Relaxed structures from a DFT study of gaseous C2N2; name: cyanogen

They can include metastable forms and fragments. An ion may have rearranged or come apart. Learned potentials proposed many of the starting structures.

The neutral form of the molecule with SMILES N#CC#N (2 C and 2 N atoms, singlet), relaxed in ωB97X-D3(BJ):
4
pbc="F F F"
N 1.678 -0.481 0.595
C 0.633 -0.181 0.225
C -0.633 0.181 -0.225
N -1.678 0.481 -0.595

The cation of the molecule with SMILES N#CC#N (2 C and 2 N atoms, charge +1, doublet), relaxed in ωB97X-D3(BJ):
4
pbc="F F F"
N 1.685 -0.507 0.596
C 0.611 -0.184 0.216
C -0.611 0.184 -0.216
N -1.685 0.507 -0.596

The anion of the molecule with SMILES N#CC#N (2 C and 2 N atoms, charge -1, doublet), relaxed in ωB97X-D3(BJ):
4
pbc="F F F"
N 1.294 -0.692 1.143
C 0.579 -0.209 0.319
C -0.579 0.209 -0.319
N -1.294 0.692 -1.143

The neutral form of the molecule with SMILES [C]C#N (2 C and 1 N atoms, doublet), relaxed in ωB97X-D3(BJ):
3
pbc="F F F"
C 1.307 0.082 0
C -0.068 -0.004 0
N -1.239 -0.078 0

The cation of the molecule with SMILES [C]C#N (2 C and 1 N atoms, charge +1, singlet), relaxed in ωB97X-D3(BJ):
3
pbc="F F F"
C 1.306 0.063 0.099
C -0.07 -0.003 -0.005
N -1.236 -0.06 -0.094

The anion of the molecule with SMILES [C]C#N (2 C and 1 N atoms, charge -1, triplet), relaxed in ωB97X-D3(BJ):
3
pbc="F F F"
C 1.243 -0.387 0.014
C -0.048 0.015 -0.001
N -1.195 0.372 -0.014
